Relaxed structures from a DFT study of interstitial H near the interface of SiO2 on Si(001) (model 2)

They can include metastable forms and reference structures, such as a clean host or a free molecule. Learned potentials proposed many of the starting structures, and made any amorphous part.

A periodic cell (H13O168Si334, net moment 1 μB), relaxed in HSE06:
515
Lattice="12.1738 12.1738 0 -12.1738 12.1738 0 0.0833 -0.0539 29.9199" pbc="T T T"
H -0.078 8.144 0.057
H -0.085 20.31 0.068
Si -3.127 6.928 0.228
Si -3.136 19.109 0.314
H -3.271 15.944 0.391
O 7.817 7.96 0.645
Si -5.158 10.672 0.567
Si 7.036 10.756 0.559
Si 4.117 5.247 0.688
O -4.358 7.867 0.73
Si -2.101 15.106 0.697
Si 4.113 17.436 0.682
Si -11.233 12.584 0.839
Si 0.893 12.581 0.812
O -3.539 5.528 0.923
H -8.555 13.424 1.026
Si -2.115 3.002 1.119
O 3.896 6.794 1.093
Si -1.044 7.774 1.102
O 3.899 18.984 1.089
Si -1.035 19.931 1.125
Si 0.01 4.111 1.242
O -10.118 11.44 1.184
O 1.996 11.426 1.167
Si -1.348 11.718 1.231
H 3.524 13.395 1.16
Si -7.169 13.927 1.233
Si 4.908 13.932 1.24
Si -0.049 16.275 1.16
Si 10.919 11.64 1.282
O -3.594 17.872 1.26
O 2.97 9.101 1.897
O 2.98 21.274 1.915
Si -4.882 8.802 1.988
Si 7.304 8.845 1.952
Si -6.015 12.187 2.238
Si 6.147 12.23 2.229
Si 1.126 2.344 2.309
Si -3.438 4.583 2.256
Si 1.084 14.526 2.264
Si 3.533 7.657 2.429
Si -1.22 9.709 2.445
Si -2.332 13.485 2.412
Si -7.43 15.918 2.383
Si 4.73 15.936 2.377
Si 3.533 19.825 2.438
Si -0.143 6.089 2.479
Si -9.659 10.565 2.483
Si 2.489 10.564 2.461
Si 9.923 13.315 2.501
Si -3.493 16.88 2.547
Si -0.156 18.221 2.464
Si -1.178 21.832 2.492
Si -6.604 7.994 3.547
Si 5.575 8.016 3.525
Si 6.729 16.447 3.546
Si -3.151 9.197 3.633
Si 9.027 9.19 3.631
Si -7.819 11.492 3.637
Si 4.337 11.501 3.612
Si -4.25 12.864 3.633
Si 2.957 2.999 3.686
Si 1.781 6.683 3.71
Si 7.927 12.836 3.651
Si 2.921 15.189 3.656
Si -5.517 16.458 3.658
Si 1.772 18.837 3.699
Si -1.91 5.467 3.84
Si 0.604 10.231 3.821
Si -0.579 14.011 3.833
Si 0.635 22.399 3.85
Si -0.528 1.816 3.887
Si -1.835 17.667 3.954
Si -6.053 6.118 4.916
Si 6.085 6.164 4.958
Si -7.24 9.716 5.042
Si 4.924 9.73 5.025
Si -3.682 11.017 5.014
Si 8.484 10.995 5.027
Si -8.499 13.337 4.989
Si 3.655 13.351 4.956
Si -4.889 14.641 5.034
Si 7.301 14.654 4.998
Si 2.383 4.841 5.051
Si -2.544 7.362 5.056
Si 0.015 12.13 5.095
Si 2.378 17.008 5.052
Si -2.53 19.57 5.101
Si 0.043 24.284 5.142
Si -1.209 3.659 5.166
Si 1.199 8.44 5.164
Si -1.189 15.812 5.205
Si 1.213 20.595 5.174
Si 4.255 5.495 6.343
Si 5.468 14.008 6.34
Si 4.279 17.648 6.312
Si -4.325 6.709 6.412
Si -0.683 7.891 6.44
Si -9.08 9.089 6.412
Si 3.083 9.104 6.4
Si -5.468 10.375 6.408
Si 6.693 10.366 6.411
Si -1.844 11.548 6.402
Si 10.328 11.543 6.412
Si -10.284 12.738 6.426
Si 1.867 12.75 6.393
Si -6.705 13.999 6.382
Si -3.071 15.208 6.446
Si 9.104 15.212 6.431
Si -4.326 18.889 6.428
Si 0.612 4.273 6.489
Si 0.627 16.441 6.513
Si -0.666 20.085 6.471
Si 6.082 12.195 7.733
Si -7.305 15.841 7.73
Si 4.873 15.831 7.716
Si 3.674 19.442 7.749
Si 1.246 2.401 7.774
Si -3.678 4.878 7.767
Si -0.038 6.092 7.819
Si 3.651 7.29 7.761
Si -4.899 8.54 7.768
Si 7.268 8.542 7.781
Si -1.243 9.736 7.779
Si -9.698 10.918 7.779
Si 2.462 10.935 7.758
Si -6.088 12.184 7.757
Si -2.441 13.366 7.77
Si 9.731 13.372 7.763
Si 1.254 14.567 7.781
Si -3.68 17.051 7.776
Si -0.034 18.266 7.829
Si -1.236 21.923 7.805
Si -0.594 1.78 9.116
Si 3.058 3.04 9.123
Si 1.816 6.723 9.132
Si -6.714 7.92 9.129
Si 5.45 7.924 9.135
Si -3.07 9.124 9.123
Si 9.102 9.127 9.132
Si 0.613 10.339 9.11
Si -7.891 11.568 9.128
Si 4.276 11.579 9.108
Si -4.258 12.758 9.118
Si 7.911 12.763 9.105
Si -0.593 13.953 9.119
Si 3.068 15.208 9.122
Si -5.494 16.427 9.13
Si 6.681 16.425 9.12
Si 1.831 18.89 9.128
Si 0.621 22.517 9.129
Si -1.86 5.463 9.154
Si -1.859 17.638 9.16
Si -1.233 3.601 10.458
Si 2.435 4.879 10.456
Si -6.078 6.101 10.469
Si 6.092 6.105 10.473
Si -2.452 7.32 10.486
Si 1.214 8.545 10.507
Si -7.31 9.754 10.491
Si 4.859 9.767 10.482
Si -3.652 10.946 10.491
Si 8.52 10.955 10.488
Si 0.016 12.136 10.508
Si 12.193 12.144 10.515
Si -8.512 13.378 10.493
Si 3.666 13.376 10.492
Si -4.89 14.565 10.465
Si 7.284 14.566 10.459
Si -1.233 15.773 10.461
Si 2.44 17.047 10.455
Si -2.452 19.495 10.49
Si 1.223 20.712 10.509
Si 0.596 4.253 11.781
Si 4.27 5.484 11.811
Si -4.267 6.73 11.845
Si -0.636 7.944 11.85
Si -5.484 10.369 11.836
Si 6.687 10.375 11.831
Si -3.059 15.133 11.807
Si 9.115 15.133 11.803
Si 0.598 16.424 11.781
Si 4.273 17.656 11.809
Si -4.268 18.906 11.846
Si -9.133 9.188 11.866
Si 3.038 9.193 11.859
Si -1.813 11.502 11.866
Si 10.36 11.507 11.865
Si -10.318 12.744 11.876
Si 1.855 12.74 11.868
Si -6.692 13.964 11.864
Si 5.485 13.964 11.861
Si -0.632 20.115 11.851
Si 1.245 2.447 13.13
Si -3.675 4.821 13.077
Si -0.055 6.073 13.118
Si 3.687 7.34 13.126
Si 1.244 14.615 13.128
Si -3.674 16.996 13.079
Si -0.054 18.243 13.12
Si 3.686 19.508 13.131
Si -4.827 8.602 13.207
Si 7.348 8.607 13.202
Si -2.466 13.307 13.201
Si 9.709 13.312 13.201
Si -7.272 15.833 13.165
Si 4.904 15.831 13.163
Si -1.196 9.725 13.317
Si -9.745 10.947 13.343
Si 2.428 10.947 13.34
Si -6.144 12.125 13.258
Si 6.032 12.128 13.257
Si -1.194 21.9 13.315
Si -0.577 1.797 14.437
Si -1.904 5.419 14.447
Si 1.801 6.74 14.359
Si -0.579 13.965 14.436
Si 1.799 18.911 14.362
Si 3.079 3.042 14.483
Si -6.658 7.96 14.497
Si 5.519 7.962 14.49
Si 3.08 15.211 14.479
Si -5.43 16.434 14.514
Si 6.743 16.434 14.514
Si -1.904 17.592 14.45
Si -4.303 12.686 14.587
Si 7.872 12.689 14.585
Si -3.043 9.166 14.687
Si 9.132 9.168 14.685
Si -7.91 11.499 14.744
Si 4.265 11.501 14.738
Si 0.6 10.348 14.756
Si 0.6 22.522 14.758
Si 2.543 4.986 15.669
Si 2.542 17.154 15.667
Si -1.203 3.597 15.766
Si -5.816 6.202 15.789
Si -2.774 7.109 15.839
Si -4.774 14.608 15.838
Si 7.399 14.609 15.839
Si -1.206 15.765 15.765
Si -5.815 18.378 15.786
Si -2.773 19.286 15.842
Si -8.513 13.463 15.942
Si 3.661 13.459 15.942
Si -0.021 0.151 16.002
Si 1.163 8.347 15.952
Si -0.023 12.32 16.003
Si 1.16 20.519 15.955
Si -7.315 9.564 16.104
Si 4.865 9.568 16.094
Si -3.688 10.979 16.143
Si 8.489 10.984 16.14
O -4.304 6.653 16.406
O -4.304 18.831 16.405
Si 0.61 4.492 16.932
Si 0.61 16.655 16.926
Si 4.232 6.035 16.992
Si 4.228 18.206 16.993
Si -0.69 7.29 17.092
Si -0.689 19.458 17.099
Si -2.069 12.436 17.232
Si 10.106 12.446 17.225
Si -6.615 14.161 17.176
Si 5.559 14.158 17.177
Si -2.825 14.764 17.172
Si 9.35 14.77 17.169
Si 3.22 8.218 17.257
Si -10.383 13.108 17.329
Si 1.79 13.1 17.328
Si 3.21 20.384 17.27
Si -5.428 9.958 17.53
Si 6.747 9.966 17.526
O -0.062 5.858 17.567
O -0.061 18.022 17.56
O -6.854 15.516 18.041
O 5.318 15.515 18.037
H -10.013 11.985 18.225
H 2.16 11.977 18.224
O -6.181 13.021 18.237
O 5.991 13.023 18.245
Si 1.468 3.025 18.5
O -0.846 8.097 18.483
Si 1.465 15.19 18.496
O -0.836 20.242 18.503
O -3.045 3.355 18.631
O -3.052 15.527 18.631
Si 4.284 4.413 18.668
Si 4.278 16.582 18.666
O 3.025 8.508 18.866
O 2.993 20.657 18.88
O 2.905 3.625 19.002
Si -6.156 11.609 19.004
Si 6.015 11.61 19.01
O 2.901 15.79 18.999
O 9.936 10.158 19.147
O -2.252 10.159 19.193
Si -4.882 8.399 19.342
Si 7.294 8.404 19.332
O -3.333 7.847 19.405
Si -1.676 11.654 19.396
Si 10.502 11.652 19.381
O -3.33 20.031 19.405
O -5.91 7.136 19.5
O 6.272 7.134 19.478
Si -1.92 8.631 19.537
Si -1.916 20.811 19.532
O -7.634 11.356 19.622
O 4.536 11.358 19.628
O 0.512 2.962 19.805
O 0.506 15.13 19.799
O -0.103 23.863 19.837
O -0.109 11.695 19.853
O 4.9 4.945 20.064
O 4.891 17.112 20.063
O -5.102 11.707 20.233
O 7.068 11.701 20.24
Si -3.26 15.379 20.235
Si 8.917 15.374 20.233
Si 2.955 8.308 20.471
H 7.076 9.221 20.546
O 7.911 14.148 20.508
O -4.276 14.161 20.518
Si 2.941 20.474 20.489
Si 5.406 6.367 20.631
H -5.088 9.224 20.553
O 9.652 12.23 20.633
O -2.524 12.254 20.637
Si 5.392 18.53 20.641
O -9.836 12.181 20.794
O 2.333 12.187 20.802
O -1.837 2.881 20.925
O 1.462 7.858 20.891
O -1.842 15.049 20.922
O 1.448 20.054 20.944
O -3.911 4.486 20.973
O 4.098 7.265 20.976
O -1.177 8.601 20.958
Si -8.515 11.248 20.966
Si 3.652 11.252 20.97
Si -4.051 12.641 21.014
Si 8.129 12.631 21.014
O -3.896 16.674 20.978
O 4.079 19.422 20.988
O -1.186 20.82 20.961
Si -0.259 2.752 21.197
O -8.934 9.714 21.189
O 3.226 9.718 21.19
Si -11.414 12.096 21.158
Si 0.756 12.103 21.172
Si -0.264 14.932 21.193
Si 0.058 7.86 21.693
Si 0.029 20.07 21.721
O 0.185 1.304 21.75
O -0.42 6.328 21.809
O 0.188 13.491 21.762
O -0.466 18.54 21.82
O -5.85 5.976 21.919
O -5.831 18.18 21.911
O -7.624 11.68 22.232
O 4.545 11.683 22.235
O 0.12 3.818 22.329
O 0.636 10.979 22.295
O 0.103 16.021 22.308
Si 7.357 16.949 22.299
Si -4.814 16.966 22.295
O 0.642 23.145 22.281
H -4.237 12.492 22.458
H 7.949 12.494 22.46
O -5.604 15.608 22.711
O 6.601 15.581 22.751
Si -0.145 5.261 22.974
Si -0.175 17.456 22.965
O 0.186 8.592 23.138
O 0.121 20.802 23.172
Si 0.077 10.156 23.546
O -3.907 5.213 23.572
O -3.921 17.37 23.593
Si 0.058 22.377 23.555
O 1.176 5.751 23.738
O -7.187 13.731 23.712
O 5.006 13.706 23.745
O 1.147 17.946 23.727
O -1.452 10.622 23.791
O 10.726 10.744 23.803
Si 4.619 12.147 23.773
Si -7.556 12.168 23.763
O -1.346 5.302 24.037
Si -6.043 14.803 24.046
O -1.363 17.483 24.042
Si 6.123 14.803 24.09
O -9.003 11.922 24.441
O 3.174 11.891 24.45
Si -2.741 4.795 24.623
O 5.729 11.339 24.608
O -6.436 11.389 24.613
Si -2.746 16.951 24.636
O -4.799 14.003 24.718
O -2.594 15.338 24.727
O -2.614 3.185 24.756
O 0.999 10.447 24.849
O -3.958 10.587 24.793
O 8.226 10.636 24.789
O 7.345 14.04 24.844
O -5.87 8.858 24.939
O 0.989 22.668 24.852
O 3.289 5.211 25.002
O 5.681 6.312 25.027
O 6.389 8.837 25.012
Si -2.43 11.031 25.009
Si 9.742 11.101 25.035
O 3.227 17.388 25.022
O 5.6 18.51 24.959
O -2.471 12.66 25.101
O -6.651 15.879 25.073
O 5.464 15.898 25.064
Si 1.706 5.383 25.201
O 9.673 12.717 25.229
Si 1.646 17.573 25.2
Si -5.448 10.362 25.348
Si -3.305 14.03 25.346
Si 6.752 10.369 25.368
Si 4.785 5.056 25.514
Si 2.399 10.947 25.499
Si -9.776 10.98 25.491
Si 8.847 14.093 25.456
Si 4.735 17.254 25.495
O 1.033 3.965 25.64
O 0.973 16.152 25.632
Si -6.142 7.589 25.88
Si 6.099 7.569 25.949
O -8.857 9.711 25.884
O 3.328 9.687 25.911
O -2.984 5.472 26.076
O -2.973 17.606 26.108
O 1.343 6.601 26.208
O -1.855 10.157 26.24
O 1.273 18.8 26.193
O -1.851 22.37 26.238
O 2.915 14.604 26.538
O -9.23 14.618 26.596
O -4.813 7.242 26.726
Si 1.411 2.899 26.804
O 0.458 13.725 26.829
Si 1.389 15.073 26.775
O -4.759 19.396 26.826
O 0.471 1.556 26.85
O -7.332 7.9 26.927
O -10.028 11.747 26.886
O 2.121 11.725 26.881
O -3.392 14.245 26.937
O 4.882 7.883 26.96
O -5.528 10.492 26.975
O 6.68 10.552 26.993
O 8.785 14.39 27.04
O 4.737 5.077 27.13
O 4.727 17.311 27.11
H 3.628 14.796 27.151
Si -3.912 6.026 27.281
Si -8.445 9 27.286
Si 3.758 8.976 27.308
H -8.537 14.731 27.25
Si -3.881 18.144 27.34
O -0.102 8.493 27.475
O -0.158 20.68 27.505
Si 1.131 7.413 27.592
Si -1.023 9.84 27.577
Si 1.09 19.61 27.582
Si -1.041 22.054 27.586
Si -11.26 12.398 27.691
Si 0.89 12.392 27.677
O -4.864 16.931 27.774
O 7.293 16.982 27.758
O -0.19 11.204 27.865
O 2.42 20.477 27.923
O -0.159 23.382 27.875
O 2.462 8.269 27.957
O -6.669 15.035 28.134
O 5.425 15.083 28.099
O 1.17 3.68 28.18
O 1.202 15.862 28.156
Si -6.391 16.632 28.175
Si 5.763 16.674 28.155
O 4.444 10.033 28.336
O -7.758 10.05 28.323
O -3.079 12.019 28.314
O -6.574 12.438 28.329
O 5.492 12.459 28.291
Si -6.323 10.826 28.373
Si 5.845 10.866 28.373
Si -3.204 13.627 28.395
O -3.057 6.593 28.537
O 9.294 12.33 28.532
Si 8.875 13.892 28.558
O 0.928 6.269 28.736
O 0.922 18.457 28.721
O -3.04 18.611 28.656
O -2.107 9.669 28.795
O -2.164 21.966 28.773
Si -6.154 13.815 29.08
Si 5.855 13.84 29.058
O -10.887 12.898 29.188
O 1.278 12.891 29.167
O -1.912 14.218 29.167
Si 1.313 4.787 29.323
O -4.543 13.945 29.257
O 7.448 13.98 29.302
Si 1.315 16.974 29.299
O -2.315 2.651 29.433
Si -2.815 10.965 29.552
Si 9.402 11.092 29.607
O -6.687 17.278 29.617
O 5.478 17.301 29.606
O 2.872 4.733 29.805
O 2.866 16.929 29.801
